Relaxed crystal structures

SrMg3Be4Si8P16 (P-4), relaxed in LAK:
{"group": "P-4", "cell": {"a": 7.731, "c": 10.494}, "sites": [["Sr", "1a", 0, 0, 0], ["Mg", "1c", 0.5, 0.5, 0], ["Mg", "2g", 0, 0.5, 0.4961], ["Si", "1b", 0, 0, 0.5], ["Si", "1d", 0.5, 0.5, 0.5], ["Si", "2g", 0, 0.5, 1.0048], ["Be", "4h", 0.2539, 0.2504, 0.254], ["Si", "4h", 0.2534, 0.2527, 0.7465], ["P", "4h", 0.2333, -0.0005, 0.3683], ["P", "4h", 0.7275, 0.503, 0.3687], ["P", "4h", 0.7111, 0.0012, 0.8477], ["P", "4h", 0.2311, 0.5008, 0.8685]]}

Mg7Be7Al3Si16P31 (P1), relaxed in LAK:
{"group": "P1", "cell": {"a": 10.802, "b": 10.8, "c": 12.982, "alpha": 65.59, "beta": 65.59, "gamma": 90.2}, "sites": [["Al", "1a", 0.9269, 0.9501, 0.355], ["Al", "1a", 0.5012, 0.499, 0.0005], ["Al", "1a", 0.3747, 0.1243, 0.7507], ["Mg", "1a", -0.0052, -0.0081, 0.0124], ["Mg", "1a", 0.5035, -0.0004, 0.0022], ["Mg", "1a", -0.001, 0.5014, -0.0007], ["Mg", "1a", 0.0014, 0.0007, 0.5007], ["Mg", "1a", 0.5073, -0.0028, 0.4969], ["Mg", "1a", 0.0013, 0.5041, 0.5003], ["Mg", "1a", 0.5003, 0.5073, 0.4967], ["Be", "1a", 0.3752, 0.1261, 0.249], ["Be", "1a", 0.8689, 0.1464, 0.2408], ["Be", "1a", 0.3797, 0.6261, 0.2504], ["Be", "1a", 0.8786, 0.6277, 0.2497], ["Be", "1a", 0.8749, 0.1235, 0.7507], ["Be", "1a", 0.3716, 0.6243, 0.7534], ["Be", "1a", 0.8742, 0.6217, 0.7498], ["Si", "1a", 0.2505, 0.2489, 0.0078], ["Si", "1a", 0.7476, 0.2506, -0.0026], ["Si", "1a", 0.2493, 0.742, 0], ["Si", "1a", 0.7498, 0.7486, 0.0028], ["Si", "1a", 0.25, 0.2548, 0.4968], ["Si", "1a", 0.7552, 0.2496, 0.4969], ["Si", "1a", 0.2503, 0.7493, 0.4992], ["Si", "1a", 0.7477, 0.749, 0.5049], ["Si", "1a", 0.1274, 0.3724, 0.2504], ["Si", "1a", 0.623, 0.3818, 0.2511], ["Si", "1a", 0.128, 0.8752, 0.253], ["Si", "1a", 0.6277, 0.876, 0.2513], ["Si", "1a", 0.1223, 0.3777, 0.7497], ["Si", "1a", 0.6297, 0.3751, 0.7522], ["Si", "1a", 0.1218, 0.8697, 0.7513], ["Si", "1a", 0.6252, 0.8707, 0.748], ["P", "1a", 0.4311, 0.4378, 0.367], ["P", "1a", 0.9364, 0.4348, 0.3658], ["P", "1a", 0.4328, 0.9345, 0.3658], ["P", "1a", 0.4342, 0.4348, 0.8723], ["P", "1a", 0.9296, 0.4341, 0.867], ["P", "1a", 0.435, 0.9223, 0.8737], ["P", "1a", 0.9317, 0.9326, 0.8679], ["P", "1a", 0.2031, 0.199, 0.3671], ["P", "1a", 0.699, 0.2056, 0.3635], ["P", "1a", 0.2083, 0.6973, 0.3637], ["P", "1a", 0.7025, 0.6993, 0.3666], ["P", "1a", 0.1927, 0.2027, 0.8755], ["P", "1a", 0.7027, 0.1982, 0.8647], ["P", "1a", 0.2016, 0.6979, 0.8648], ["P", "1a", 0.6961, 0.6913, 0.8719], ["P", "1a", 0.3076, 0.0689, 0.1316], ["P", "1a", 0.7984, 0.0754, 0.1339], ["P", "1a", 0.3105, 0.5639, 0.1294], ["P", "1a", 0.802, 0.5694, 0.1342], ["P", "1a", 0.2985, 0.0648, 0.6257], ["P", "1a", 0.7986, 0.0656, 0.6368], ["P", "1a", 0.2998, 0.5673, 0.6357], ["P", "1a", 0.7982, 0.5666, 0.6358], ["P", "1a", 0.0687, 0.3055, 0.1306], ["P", "1a", 0.5643, 0.3067, 0.1293], ["P", "1a", 0.0758, 0.7934, 0.1336], ["P", "1a", 0.5685, 0.7989, 0.1343], ["P", "1a", 0.0654, 0.2978, 0.6341], ["P", "1a", 0.5752, 0.3094, 0.6264], ["P", "1a", 0.0637, 0.7965, 0.6337], ["P", "1a", 0.5587, 0.7909, 0.639]]}

CaMg3Be4Si8P16 (P1), relaxed in LAK:
{"group": "P1", "cell": {"a": 10.889, "b": 10.886, "c": 6.487, "alpha": 65.25, "beta": 65.25, "gamma": 90.13}, "sites": [["Ca", "1a", -0.0038, -0.0044, 0.0099], ["Mg", "1a", 0.5, 0.0005, -0.0025], ["Mg", "1a", 0.0005, 0.4995, -0.0009], ["Mg", "1a", 0.5001, 0.5, 0.0003], ["Be", "1a", 0.376, 0.1256, 0.4978], ["Be", "1a", 0.8734, 0.1274, 0.4994], ["Be", "1a", 0.3765, 0.6245, 0.4996], ["Be", "1a", 0.8733, 0.6209, 0.5025], ["Si", "1a", 0.2527, 0.2527, -0.0012], ["Si", "1a", 0.7454, 0.2523, 0.0023], ["Si", "1a", 0.2529, 0.7454, 0.0026], ["Si", "1a", 0.7485, 0.748, -0.0048], ["Si", "1a", 0.1264, 0.3768, 0.4987], ["Si", "1a", 0.6245, 0.3755, 0.4995], ["Si", "1a", 0.127, 0.8709, 0.4999], ["Si", "1a", 0.6211, 0.875, 0.5018], ["P", "1a", 0.4345, 0.4355, 0.7336], ["P", "1a", 0.9306, 0.432, 0.7357], ["P", "1a", 0.4293, 0.9322, 0.7354], ["P", "1a", 0.9292, 0.9289, 0.7102], ["P", "1a", 0.2126, 0.2113, 0.719], ["P", "1a", 0.7007, 0.2009, 0.7343], ["P", "1a", 0.2032, 0.6978, 0.7359], ["P", "1a", 0.6993, 0.699, 0.7287], ["P", "1a", 0.2999, 0.0675, 0.2666], ["P", "1a", 0.7835, 0.0736, 0.2861], ["P", "1a", 0.3036, 0.5662, 0.267], ["P", "1a", 0.8003, 0.5681, 0.2631], ["P", "1a", 0.0674, 0.2987, 0.2674], ["P", "1a", 0.5638, 0.301, 0.2671], ["P", "1a", 0.0718, 0.7804, 0.2862], ["P", "1a", 0.567, 0.7992, 0.2623]]}

Mg7Be8Al2Si15P32 (P-4), relaxed in LAK:
{"group": "P-4", "cell": {"a": 10.739, "c": 10.525}, "sites": [["Al", "1a", 0, 0, 0], ["Al", "1d", 0.5, 0.5, 0.5], ["Mg", "1c", 0.5, 0.5, 0], ["Mg", "2g", 0, 0.5, -0.0015], ["Mg", "4h", 0.2526, 0.2527, 0.4981], ["Si", "1b", 0, 0, 0.5], ["Si", "2g", 0, 0.5, 0.5003], ["Si", "4h", 0.2484, 0.2485, 0.0025], ["Be", "4h", 0.0014, 0.2505, 0.2504], ["Be", "4h", 0.4979, 0.2503, 0.2473], ["Si", "4h", -0.0022, 0.2495, 0.7487], ["Si", "4h", 0.5028, 0.2493, 0.7516], ["P", "4h", 0.1148, 0.1186, 0.3678], ["P", "4h", 0.6155, 0.1186, 0.365], ["P", "4h", 0.1161, 0.6172, 0.3659], ["P", "4h", 0.6172, 0.6198, 0.3588], ["P", "4h", 0.3631, 0.3641, 0.8677], ["P", "4h", 0.8666, 0.3667, 0.8669], ["P", "4h", 0.3646, 0.8706, 0.8681], ["P", "4h", 0.87, 0.8726, 0.8705]]}

Mg11Be12Al3Si23P47 (P1), relaxed in LAK:
{"group": "P1", "cell": {"a": 10.719, "b": 10.732, "c": 19.453, "alpha": 65.98, "beta": 66.07, "gamma": 90.73}, "sites": [["Al", "1a", 0.9062, 0.9217, 0.2215], ["Al", "1a", 0.2486, 0.2488, 0.3332], ["Al", "1a", 0.4993, 0.4991, 0.667], ["Mg", "1a", -0.0002, -0.002, 0.0022], ["Mg", "1a", 0.5046, 0.0009, -0.0017], ["Mg", "1a", 0.0007, 0.5039, -0.0013], ["Mg", "1a", 0.5011, 0.5003, 0.0005], ["Mg", "1a", -0.0139, -0.0073, 0.3282], ["Mg", "1a", 0.4991, 0.0004, 0.3356], ["Mg", "1a", 0.0021, 0.4997, 0.335], ["Mg", "1a", 0.5169, 0.5155, 0.3272], ["Mg", "1a", 0.0006, 0.0006, 0.6654], ["Mg", "1a", 0.4955, -0.0058, 0.6728], ["Mg", "1a", -0.0053, 0.4957, 0.6722], ["Be", "1a", 0.3727, 0.1272, 0.1647], ["Be", "1a", 0.8676, 0.1464, 0.1618], ["Be", "1a", 0.3843, 0.6259, 0.1655], ["Be", "1a", 0.8856, 0.6257, 0.1649], ["Be", "1a", 0.3727, 0.1231, 0.501], ["Be", "1a", 0.8736, 0.1241, 0.5011], ["Be", "1a", 0.3657, 0.622, 0.505], ["Be", "1a", 0.8757, 0.6188, 0.5031], ["Be", "1a", 0.3737, 0.1251, 0.8335], ["Be", "1a", 0.8751, 0.1252, 0.8331], ["Be", "1a", 0.3777, 0.6233, 0.8323], ["Be", "1a", 0.8761, 0.6267, 0.8334], ["Si", "1a", 0.2493, 0.2481, 0.0011], ["Si", "1a", 0.7494, 0.2552, -0.0028], ["Si", "1a", 0.256, 0.7472, -0.0033], ["Si", "1a", 0.7533, 0.7526, 0.0005], ["Si", "1a", 0.749, 0.2512, 0.3337], ["Si", "1a", 0.2517, 0.7491, 0.3329], ["Si", "1a", 0.7434, 0.7436, 0.3564], ["Si", "1a", 0.2474, 0.2476, 0.6697], ["Si", "1a", 0.7506, 0.251, 0.6653], ["Si", "1a", 0.2499, 0.7499, 0.6654], ["Si", "1a", 0.7484, 0.7476, 0.669], ["Si", "1a", 0.1265, 0.3726, 0.1655], ["Si", "1a", 0.625, 0.3829, 0.1663], ["Si", "1a", 0.1368, 0.8681, 0.1637], ["Si", "1a", 0.6271, 0.8847, 0.1659], ["Si", "1a", 0.124, 0.3748, 0.5], ["Si", "1a", 0.6227, 0.3661, 0.5048], ["Si", "1a", 0.1247, 0.8738, 0.4993], ["Si", "1a", 0.6169, 0.8747, 0.504], ["Si", "1a", 0.125, 0.3715, 0.8344], ["Si", "1a", 0.6227, 0.3778, 0.8336], ["Si", "1a", 0.1254, 0.8746, 0.8335], ["Si", "1a", 0.6272, 0.8747, 0.8337], ["P", "1a", 0.4392, 0.4428, 0.2419], ["P", "1a", 0.9349, 0.4335, 0.2447], ["P", "1a", 0.4316, 0.9377, 0.2444], ["P", "1a", 0.4315, 0.4328, 0.5828], ["P", "1a", 0.9332, 0.4339, 0.5801], ["P", "1a", 0.4293, 0.9352, 0.5811], ["P", "1a", 0.9295, 0.9308, 0.5772], ["P", "1a", 0.4306, 0.4342, 0.9113], ["P", "1a", 0.9348, 0.4377, 0.9085], ["P", "1a", 0.4356, 0.935, 0.9089], ["P", "1a", 0.9344, 0.9363, 0.9101], ["P", "1a", 0.1946, 0.1923, 0.2416], ["P", "1a", 0.6974, 0.2055, 0.2436], ["P", "1a", 0.2108, 0.6938, 0.2427], ["P", "1a", 0.7309, 0.731, 0.2399], ["P", "1a", 0.2033, 0.2016, 0.5778], ["P", "1a", 0.6972, 0.1909, 0.5813], ["P", "1a", 0.194, 0.6944, 0.5804], ["P", "1a", 0.6932, 0.692, 0.5821], ["P", "1a", 0.2022, 0.198, 0.9112], ["P", "1a", 0.7027, 0.2033, 0.9073], ["P", "1a", 0.2058, 0.6992, 0.9069], ["P", "1a", 0.7038, 0.7005, 0.9114], ["P", "1a", 0.3078, 0.0683, 0.0853], ["P", "1a", 0.8033, 0.0781, 0.0858], ["P", "1a", 0.3034, 0.5677, 0.0885], ["P", "1a", 0.8057, 0.5727, 0.0884], ["P", "1a", 0.2992, 0.0614, 0.4268], ["P", "1a", 0.7986, 0.0649, 0.4226], ["P", "1a", 0.3045, 0.5682, 0.4219], ["P", "1a", 0.7971, 0.555, 0.431], ["P", "1a", 0.2996, 0.0679, 0.7571], ["P", "1a", 0.8009, 0.0704, 0.7549], ["P", "1a", 0.3077, 0.5655, 0.7517], ["P", "1a", 0.7989, 0.5686, 0.7574], ["P", "1a", 0.0666, 0.3041, 0.085], ["P", "1a", 0.5672, 0.301, 0.0884], ["P", "1a", 0.0758, 0.7964, 0.0843], ["P", "1a", 0.5712, 0.8032, 0.0882], ["P", "1a", 0.0586, 0.2964, 0.427], ["P", "1a", 0.5638, 0.3011, 0.4223], ["P", "1a", 0.0628, 0.7982, 0.4199], ["P", "1a", 0.5505, 0.7918, 0.432], ["P", "1a", 0.0647, 0.2959, 0.7571], ["P", "1a", 0.5636, 0.3055, 0.7518], ["P", "1a", 0.0673, 0.7975, 0.755], ["P", "1a", 0.5663, 0.7952, 0.7573]]}

Mg12Be12Al3Si22P47 (P1), no spin, relaxed in LAK:
{"group": "P1", "cell": {"a": 10.755, "b": 10.793, "c": 19.478, "alpha": 65.41, "beta": 66.19, "gamma": 90.49}, "sites": [["Al", "1a", 0.9031, 0.9099, 0.2069], ["Al", "1a", 0.2455, 0.2484, 0.3347], ["Mg", "1a", 0.4996, 0.4983, 0.6677], ["Mg", "1a", 0.0044, -0.0038, -0.0024], ["Mg", "1a", 0.5075, 0.0008, -0.0041], ["Mg", "1a", 0.0035, 0.5041, -0.0013], ["Mg", "1a", 0.5026, 0.498, -0.0004], ["Mg", "1a", -0.0109, -0.0038, 0.3317], ["Mg", "1a", 0.4911, 0.0023, 0.3369], ["Mg", "1a", -0.0026, 0.5021, 0.3356], ["Mg", "1a", 0.5048, 0.505, 0.3316], ["Mg", "1a", 0.0013, -0.0011, 0.666], ["Mg", "1a", 0.4958, 0.0001, 0.671], ["Mg", "1a", -0.0059, 0.4966, 0.6714], ["Be", "1a", 0.3732, 0.1247, 0.1646], ["Be", "1a", 0.8598, 0.1744, 0.1556], ["Be", "1a", 0.3788, 0.6251, 0.1669], ["Be", "1a", 0.8894, 0.6208, 0.162], ["Be", "1a", 0.3705, 0.1214, 0.5032], ["Be", "1a", 0.8731, 0.1272, 0.5009], ["Be", "1a", 0.3642, 0.622, 0.5036], ["Be", "1a", 0.8736, 0.6242, 0.5023], ["Be", "1a", 0.3787, 0.1258, 0.8316], ["Be", "1a", 0.8759, 0.1246, 0.8338], ["Be", "1a", 0.3785, 0.6219, 0.8322], ["Be", "1a", 0.875, 0.6269, 0.8321], ["Si", "1a", 0.2518, 0.2483, -0.0023], ["Si", "1a", 0.7564, 0.2574, -0.0023], ["Si", "1a", 0.2614, 0.7415, -0.0054], ["Si", "1a", 0.751, 0.7552, -0.0002], ["Si", "1a", 0.7487, 0.2532, 0.3349], ["Si", "1a", 0.2474, 0.7497, 0.3331], ["Si", "1a", 0.7319, 0.7539, 0.3519], ["Si", "1a", 0.2518, 0.2507, 0.6675], ["Si", "1a", 0.7504, 0.2497, 0.6671], ["Si", "1a", 0.2439, 0.747, 0.6675], ["Si", "1a", 0.7498, 0.7509, 0.667], ["Si", "1a", 0.1274, 0.3723, 0.1672], ["Si", "1a", 0.6229, 0.3849, 0.1654], ["Si", "1a", 0.143, 0.8735, 0.1545], ["Si", "1a", 0.6196, 0.8759, 0.17], ["Si", "1a", 0.121, 0.3743, 0.5011], ["Si", "1a", 0.621, 0.3745, 0.5026], ["Si", "1a", 0.123, 0.8742, 0.5007], ["Si", "1a", 0.6163, 0.8753, 0.5056], ["Si", "1a", 0.1272, 0.3748, 0.832], ["Si", "1a", 0.6254, 0.3744, 0.8343], ["Al", "1a", 0.1258, 0.8736, 0.833], ["Si", "1a", 0.6286, 0.8746, 0.8323], ["P", "1a", 0.4361, 0.4409, 0.2419], ["P", "1a", 0.9358, 0.4329, 0.2444], ["P", "1a", 0.4292, 0.9358, 0.2453], ["P", "1a", 0.4303, 0.4369, 0.5772], ["P", "1a", 0.9312, 0.4351, 0.5794], ["P", "1a", 0.4264, 0.9327, 0.5828], ["P", "1a", 0.9308, 0.9345, 0.5767], ["P", "1a", 0.433, 0.4325, 0.9108], ["P", "1a", 0.9373, 0.4363, 0.9098], ["P", "1a", 0.4368, 0.9316, 0.909], ["P", "1a", 0.9265, 0.9374, 0.9121], ["P", "1a", 0.197, 0.1912, 0.2415], ["P", "1a", 0.692, 0.2063, 0.2469], ["P", "1a", 0.2035, 0.698, 0.2427], ["P", "1a", 0.7197, 0.7173, 0.2432], ["P", "1a", 0.2012, 0.2009, 0.5785], ["P", "1a", 0.6986, 0.1989, 0.5788], ["P", "1a", 0.1947, 0.6942, 0.5793], ["P", "1a", 0.6998, 0.6999, 0.5786], ["P", "1a", 0.2022, 0.1981, 0.9101], ["P", "1a", 0.7068, 0.2003, 0.9108], ["P", "1a", 0.2117, 0.6898, 0.9092], ["P", "1a", 0.7022, 0.6989, 0.9122], ["P", "1a", 0.3102, 0.0699, 0.0828], ["P", "1a", 0.8057, 0.0619, 0.0957], ["P", "1a", 0.3055, 0.5638, 0.0899], ["P", "1a", 0.8047, 0.572, 0.0874], ["P", "1a", 0.2962, 0.0625, 0.4282], ["P", "1a", 0.7971, 0.0667, 0.4221], ["P", "1a", 0.3006, 0.5688, 0.421], ["P", "1a", 0.7975, 0.5693, 0.4255], ["P", "1a", 0.305, 0.0751, 0.7552], ["P", "1a", 0.8035, 0.0683, 0.7549], ["P", "1a", 0.3014, 0.5673, 0.7544], ["P", "1a", 0.7977, 0.5677, 0.7576], ["P", "1a", 0.066, 0.293, 0.0902], ["P", "1a", 0.5707, 0.296, 0.0891], ["P", "1a", 0.08, 0.7929, 0.0805], ["P", "1a", 0.567, 0.8, 0.0903], ["P", "1a", 0.0575, 0.2999, 0.4258], ["P", "1a", 0.5647, 0.3005, 0.4227], ["P", "1a", 0.0628, 0.799, 0.4201], ["P", "1a", 0.5458, 0.7979, 0.4321], ["P", "1a", 0.0664, 0.2969, 0.7559], ["P", "1a", 0.5679, 0.2971, 0.7567], ["P", "1a", 0.062, 0.7932, 0.7538], ["P", "1a", 0.5675, 0.7975, 0.7554]]}

Mg12Be12Al3Si22P47 (P1), relaxed in LAK:
{"group": "P1", "cell": {"a": 10.751, "b": 10.794, "c": 19.478, "alpha": 65.43, "beta": 66.19, "gamma": 90.47}, "sites": [["Al", "1a", 0.902, 0.9094, 0.207], ["Al", "1a", 0.2442, 0.2492, 0.3343], ["Al", "1a", 0.1274, 0.3754, 0.8315], ["Mg", "1a", 0.4987, 0.5005, 0.6678], ["Mg", "1a", 0.0074, -0.0018, -0.0026], ["Mg", "1a", 0.507, 0.0021, -0.004], ["Mg", "1a", 0.0007, 0.5031, -0.0015], ["Mg", "1a", 0.5026, 0.4972, -0.0004], ["Mg", "1a", -0.0107, -0.0044, 0.3321], ["Mg", "1a", 0.492, 0.0009, 0.3372], ["Mg", "1a", -0.0027, 0.5027, 0.3353], ["Mg", "1a", 0.5037, 0.5059, 0.3315], ["Mg", "1a", 0.0005, 0.0013, 0.6657], ["Mg", "1a", 0.4969, -0.0014, 0.6706], ["Mg", "1a", -0.0051, 0.4948, 0.6716], ["Be", "1a", 0.3721, 0.1234, 0.1665], ["Be", "1a", 0.861, 0.1759, 0.1542], ["Be", "1a", 0.3802, 0.6268, 0.165], ["Be", "1a", 0.8877, 0.6203, 0.1635], ["Be", "1a", 0.3725, 0.124, 0.5001], ["Be", "1a", 0.8725, 0.1269, 0.5015], ["Be", "1a", 0.362, 0.6199, 0.5066], ["Be", "1a", 0.8739, 0.6246, 0.5018], ["Be", "1a", 0.3763, 0.1218, 0.8347], ["Be", "1a", 0.8786, 0.1244, 0.8308], ["Be", "1a", 0.3795, 0.6269, 0.8293], ["Be", "1a", 0.8724, 0.6271, 0.835], ["Si", "1a", 0.2541, 0.2453, -0.0025], ["Si", "1a", 0.7534, 0.2616, -0.0025], ["Si", "1a", 0.2586, 0.7451, -0.0053], ["Si", "1a", 0.7534, 0.752, -0.0002], ["Si", "1a", 0.7494, 0.2534, 0.3346], ["Si", "1a", 0.2483, 0.749, 0.3335], ["Si", "1a", 0.731, 0.7537, 0.3522], ["Si", "1a", 0.2454, 0.2468, 0.6672], ["Si", "1a", 0.7498, 0.2509, 0.6671], ["Si", "1a", 0.2504, 0.7517, 0.6673], ["Si", "1a", 0.7502, 0.7501, 0.667], ["Si", "1a", 0.1267, 0.3723, 0.1662], ["Si", "1a", 0.6214, 0.3838, 0.1661], ["Si", "1a", 0.143, 0.874, 0.1556], ["Si", "1a", 0.6211, 0.8767, 0.1695], ["Si", "1a", 0.1202, 0.3743, 0.5009], ["Si", "1a", 0.6199, 0.3741, 0.5028], ["Si", "1a", 0.1235, 0.8745, 0.5009], ["Si", "1a", 0.6172, 0.8759, 0.5052], ["Si", "1a", 0.6255, 0.3751, 0.8341], ["Si", "1a", 0.1261, 0.8742, 0.8327], ["Si", "1a", 0.6281, 0.8747, 0.8324], ["P", "1a", 0.4349, 0.442, 0.2414], ["P", "1a", 0.9359, 0.4327, 0.2442], ["P", "1a", 0.4301, 0.9346, 0.2457], ["P", "1a", 0.4277, 0.4316, 0.5799], ["P", "1a", 0.9308, 0.436, 0.5789], ["P", "1a", 0.429, 0.9388, 0.5798], ["P", "1a", 0.931, 0.934, 0.5773], ["P", "1a", 0.4324, 0.4335, 0.9106], ["P", "1a", 0.9298, 0.4399, 0.9113], ["P", "1a", 0.4367, 0.9315, 0.9092], ["P", "1a", 0.9341, 0.934, 0.9103], ["P", "1a", 0.1956, 0.1918, 0.2415], ["P", "1a", 0.6924, 0.2057, 0.2467], ["P", "1a", 0.2047, 0.6977, 0.2426], ["P", "1a", 0.7192, 0.717, 0.2434], ["P", "1a", 0.2025, 0.1998, 0.5756], ["P", "1a", 0.6974, 0.1988, 0.5794], ["P", "1a", 0.1933, 0.6959, 0.5819], ["P", "1a", 0.7011, 0.7004, 0.5779], ["P", "1a", 0.207, 0.1928, 0.9115], ["P", "1a", 0.7072, 0.2, 0.9108], ["P", "1a", 0.2064, 0.6966, 0.9074], ["P", "1a", 0.7014, 0.6995, 0.9123], ["P", "1a", 0.3109, 0.0692, 0.0849], ["P", "1a", 0.8062, 0.0631, 0.0948], ["P", "1a", 0.3043, 0.565, 0.088], ["P", "1a", 0.8042, 0.5702, 0.0891], ["P", "1a", 0.2966, 0.0632, 0.4266], ["P", "1a", 0.7976, 0.067, 0.422], ["P", "1a", 0.3, 0.5682, 0.4224], ["P", "1a", 0.7967, 0.569, 0.4255], ["P", "1a", 0.2993, 0.0674, 0.7568], ["P", "1a", 0.8017, 0.0679, 0.7551], ["P", "1a", 0.3073, 0.5759, 0.7523], ["P", "1a", 0.7993, 0.5686, 0.7574], ["P", "1a", 0.0677, 0.2943, 0.0882], ["P", "1a", 0.5665, 0.2942, 0.0912], ["P", "1a", 0.0775, 0.7928, 0.0824], ["P", "1a", 0.5711, 0.8024, 0.0882], ["P", "1a", 0.0562, 0.3001, 0.4258], ["P", "1a", 0.5657, 0.3022, 0.4214], ["P", "1a", 0.0636, 0.7987, 0.4202], ["P", "1a", 0.5444, 0.7959, 0.4335], ["P", "1a", 0.0634, 0.2918, 0.7539], ["P", "1a", 0.5664, 0.2971, 0.7566], ["P", "1a", 0.0648, 0.7987, 0.7556], ["P", "1a", 0.5685, 0.7978, 0.7556]]}

Mg12Be12Al3Si22P47 (P1), relaxed in LAK:
{"group": "P1", "cell": {"a": 12.539, "b": 12.592, "c": 11.858, "alpha": 94.07, "beta": 94.68, "gamma": 80.41}, "sites": [["Al", "1a", 0.1459, 0.0632, 0.7965], ["Al", "1a", 0.6008, 0.2692, 0.6874], ["Al", "1a", 0.1039, 0.7709, 0.1887], ["Mg", "1a", -0.0047, 0.0041, 0.0021], ["Mg", "1a", 0.3354, 0.6642, -0.0027], ["Mg", "1a", 0.6678, 0.3332, -0.0017], ["Mg", "1a", 0.2501, 0.2503, 0.2543], ["Mg", "1a", 0.5859, 0.9159, 0.2475], ["Mg", "1a", 0.9152, 0.5871, 0.2528], ["Mg", "1a", 0.5021, 0.499, 0.5009], ["Mg", "1a", 0.8358, 0.1667, 0.5039], ["Mg", "1a", 0.168, 0.8296, 0.4945], ["Mg", "1a", 0.7526, 0.7502, 0.7483], ["Mg", "1a", 0.0841, 0.4146, 0.7497], ["Mg", "1a", 0.4019, 0.08, 0.7464], ["Be", "1a", 0.2402, 0.8514, 0.8129], ["Be", "1a", 0.5645, 0.563, 0.8112], ["Be", "1a", 0.8932, 0.2398, 0.8257], ["Be", "1a", 0.4805, 0.1477, 0.0602], ["Be", "1a", 0.8109, 0.8143, 0.0656], ["Be", "1a", 0.1453, 0.4793, 0.0635], ["Be", "1a", 0.7257, 0.3962, 0.3167], ["Be", "1a", 0.0606, 0.0653, 0.3022], ["Be", "1a", 0.3978, 0.7261, 0.3124], ["Be", "1a", 0.9796, 0.6461, 0.5603], ["Be", "1a", 0.3118, 0.3094, 0.5639], ["Be", "1a", 0.6444, 0.9793, 0.5606], ["Si", "1a", 0.1394, 0.1175, 0.6021], ["Si", "1a", 0.4613, 0.7886, 0.6227], ["Si", "1a", 0.7893, 0.4615, 0.6276], ["Si", "1a", 0.3709, 0.3729, 0.8753], ["Si", "1a", 0.7097, 0.044, 0.8758], ["Si", "1a", 0.0481, 0.7015, 0.8776], ["Si", "1a", 0.6259, 0.6241, 0.1251], ["Si", "1a", 0.9511, 0.2995, 0.1327], ["Si", "1a", 0.2892, 0.9624, 0.1247], ["Si", "1a", 0.8714, 0.8764, 0.3725], ["Si", "1a", 0.2119, 0.5403, 0.3759], ["Si", "1a", 0.5443, 0.2044, 0.374], ["Si", "1a", 0.1814, 0.1943, 0.9547], ["Si", "1a", 0.5231, 0.8546, 0.9344], ["Si", "1a", 0.8553, 0.5245, 0.9395], ["Si", "1a", 0.4373, 0.4361, 0.1869], ["Si", "1a", 0.7697, 0.1063, 0.1893], ["Si", "1a", 0.6887, 0.6874, 0.4375], ["Si", "1a", 0.0184, 0.3564, 0.4382], ["Si", "1a", 0.3564, 0.017, 0.4297], ["Si", "1a", 0.9384, 0.9356, 0.6815], ["Si", "1a", 0.2725, 0.5952, 0.6846], ["P", "1a", 0.5621, 0.7382, 0.7823], ["P", "1a", 0.894, 0.409, 0.7854], ["P", "1a", 0.4773, 0.3219, 0.0315], ["P", "1a", 0.8074, 0.9878, 0.0349], ["P", "1a", 0.1482, 0.6499, 0.0306], ["P", "1a", 0.7266, 0.5702, 0.2846], ["P", "1a", 0.0579, 0.2423, 0.2847], ["P", "1a", 0.3964, 0.901, 0.2772], ["P", "1a", 0.9774, 0.8215, 0.5291], ["P", "1a", 0.3128, 0.4809, 0.5323], ["P", "1a", 0.6466, 0.1486, 0.5291], ["P", "1a", 0.9737, 0.1093, 0.6767], ["P", "1a", 0.2918, 0.7691, 0.6609], ["P", "1a", 0.6217, 0.4514, 0.6698], ["P", "1a", 0.2017, 0.3649, 0.9219], ["P", "1a", 0.5356, 0.0305, 0.9122], ["P", "1a", 0.8746, 0.7002, 0.9181], ["P", "1a", 0.4565, 0.6115, 0.1666], ["P", "1a", 0.7834, 0.283, 0.1726], ["P", "1a", 0.1219, 0.9513, 0.1628], ["P", "1a", 0.7034, 0.863, 0.4192], ["P", "1a", 0.0409, 0.5298, 0.4183], ["P", "1a", 0.3748, 0.1924, 0.4187], ["P", "1a", 0.891, 0.0459, 0.3349], ["P", "1a", 0.2309, 0.706, 0.3367], ["P", "1a", 0.555, 0.3756, 0.3348], ["P", "1a", 0.1408, 0.2925, 0.5813], ["P", "1a", 0.4685, 0.9595, 0.5834], ["P", "1a", 0.8094, 0.6283, 0.5831], ["P", "1a", 0.3912, 0.5409, 0.8322], ["P", "1a", 0.7287, 0.2094, 0.837], ["P", "1a", 0.0624, 0.8842, 0.83], ["P", "1a", 0.6395, 0.7934, 0.0816], ["P", "1a", 0.9722, 0.4654, 0.0871], ["P", "1a", 0.3107, 0.1298, 0.0885], ["P", "1a", 0.9187, 0.7756, 0.2174], ["P", "1a", 0.2595, 0.4388, 0.2166], ["P", "1a", 0.5919, 0.1062, 0.2133], ["P", "1a", 0.1771, 0.0172, 0.4471], ["P", "1a", 0.5115, 0.6887, 0.4648], ["P", "1a", 0.8416, 0.3573, 0.4712], ["P", "1a", 0.414, 0.2689, 0.7197], ["P", "1a", 0.7618, 0.9413, 0.7171], ["P", "1a", 0.0925, 0.6075, 0.714], ["P", "1a", 0.6774, 0.5246, 0.9665], ["P", "1a", 0.0036, 0.1974, 0.9782], ["P", "1a", 0.343, 0.8615, 0.9633]]}
